Computed properties of Fr4AgAu3S4 (C2/m)

Fr4AgAu3S4 was modelled from FrAgS (Cmcm; itself a constructed crystal) by replacing 75% of the Ag by Au in an ordered pattern.

Method
Structure relaxed by r2SCAN in our DFT code. Also run on that structure: the hybrid HSE06 (our DFT code) and the hybrid HISS+SOC (our DFT code). Relaxed separately: PBEsol (our DFT code).

Computing times, on virtual CPUs of a shared AMD EPYC server
Method | k-points | One run
r2SCAN (our DFT code) | 4×4×4 | 2.1 min on 2 CPUs
PBEsol (our DFT code) | 4×4×4 | 94 s on 1 CPU
HSE06 (our DFT code) | 2×2×2 | 49 s on 2 CPUs
HISS+SOC (our DFT code) | 2×2×2 | 3.5 min on 6 CPUs
One run is the wall time to compute the 12-atom cell from scratch, at fixed geometry with those k-points, plus any analysis of its bands, orbitals and charges, which differs between methods.

The formation energy's elemental references include the S8 molecule. HISS is a doubly range-separated hybrid on PBE, with exact exchange only at middle range.

Structure
The crystal is monoclinic, C2/m (No. 12), with a = 16.041 Å, b = 7.224 Å, c = 8.859 Å, β = 123.2°. Its sites are S 4i (0.1222, 0, 0.313), 4i (0.3714, 0, 0.196); Au 4i (0.2439, 0, 0.248), 2d (0, 1/2, 1/2); Ag 2a (0, 0, 0); Fr 4i (0.1271, 0, 0.753), 4i (0.6244, 0, 0.261).

Properties
Property | Method and value
Band gap (eV) | r2SCAN gives 2.03, HSE06 gives 2.59, PBEsol gives 1.53, HISS+SOC gives 2.83
Formation energy (eV/atom) | r2SCAN gives −0.860, PBEsol gives −0.696
Volume per atom (Å³) | r2SCAN gives 35.77, PBEsol gives 34.25
Bulk modulus (GPa) | PBEsol gives 11
Harmonic-mean electron mass (m_e) | r2SCAN gives 0.378, PBEsol gives 0.377
Harmonic-mean hole mass (m_e) | r2SCAN gives 1.05, PBEsol gives 0.95
Mean electronic permittivity | r2SCAN gives 4.10, PBEsol gives 4.62
Shear modulus (GPa) | PBEsol gives 5
Debye temperature from elasticity (K) | PBEsol gives 88

In r2SCAN the gap is indirect; the valence edge is mainly S p.

Stability
At 0 K, r2SCAN finds a vibration that is very soft or unstable, though PBEsol in the program VASP finds no imaginary vibration at the zone centre.